Relaxed crystal structures

Ba3BiO (Pm-3m), relaxed in r2SCAN+rVV10:
{"group": "Pm-3m", "cell": {"a": 5.412}, "sites": [["Ba", "3c", 0, 0.5, 0.5], ["Bi", "1a", 0, 0, 0], ["O", "1b", 0.5, 0.5, 0.5]]}

Sc3ZrO (P4/mmm), relaxed in r2SCAN+rVV10:
{"group": "P4/mmm", "cell": {"a": 4.611, "c": 4.397}, "sites": [["Sc", "1a", 0, 0, 0], ["Sc", "2e", 0, 0.5, 0.5], ["Zr", "1c", 0.5, 0.5, 0], ["O", "1b", 0, 0, 0.5]]}

Zr3CuO (Cmcm), relaxed in r2SCAN+rVV10:
{"group": "Cmcm", "cell": {"a": 3.357, "b": 11.044, "c": 8.788}, "sites": [["Zr", "4c", 0, 0.0591, 0.25], ["Zr", "8f", 0, 0.3684, 0.0541], ["Cu", "4c", 0, 0.7512, 0.25], ["O", "4a", 0, 0, 0]]}

Sc3ZnO (Pm-3m), relaxed in r2SCAN+rVV10:
{"group": "Pm-3m", "cell": {"a": 4.333}, "sites": [["Sc", "3c", 0, 0.5, 0.5], ["Zn", "1a", 0, 0, 0], ["O", "1b", 0.5, 0.5, 0.5]]}

Sc3GaO (Pm-3m), relaxed in r2SCAN+rVV10:
{"group": "Pm-3m", "cell": {"a": 4.325}, "sites": [["Sc", "3c", 0, 0.5, 0.5], ["Ga", "1a", 0, 0, 0], ["O", "1b", 0.5, 0.5, 0.5]]}

Sc3SnO (P4/mbm), relaxed in r2SCAN+rVV10:
{"group": "P4/mbm", "cell": {"a": 6.129, "c": 4.656}, "sites": [["Sc", "2a", 0, 0, 0], ["Sc", "4h", 0.2046, 0.7046, 0.5], ["Sn", "2d", 0, 0.5, 0], ["O", "2b", 0, 0, 0.5]]}

Sc3CuO (Pm-3m), relaxed in r2SCAN+rVV10:
{"group": "Pm-3m", "cell": {"a": 4.309}, "sites": [["Sc", "3c", 0, 0.5, 0.5], ["Cu", "1a", 0, 0, 0], ["O", "1b", 0.5, 0.5, 0.5]]}

Ti3SiO (Cmcm), relaxed in r2SCAN+rVV10:
{"group": "Cmcm", "cell": {"a": 3.137, "b": 10.344, "c": 7.934}, "sites": [["Ti", "4c", 0, 0.0499, 0.25], ["Ti", "8f", 0, 0.3619, 0.0508], ["Si", "4c", 0, 0.7416, 0.25], ["O", "4a", 0, 0, 0]]}

Sc3CuO (R-3c), relaxed in r2SCAN+rVV10:
{"group": "R-3c", "cell": {"a": 6.077, "c": 14.822}, "sites": [["Sc", "18e", 0.4181, 0, 0.25], ["Cu", "6a", 0, 0, 0.25], ["O", "6b", 0, 0, 0]]}

Zr (P63/mmc), relaxed in r2SCAN+rVV10:
{"group": "P6_3/mmc", "cell": {"a": 3.234, "c": 5.137}, "sites": [["Zr", "2c", "1/3", "2/3", 0.25]]}
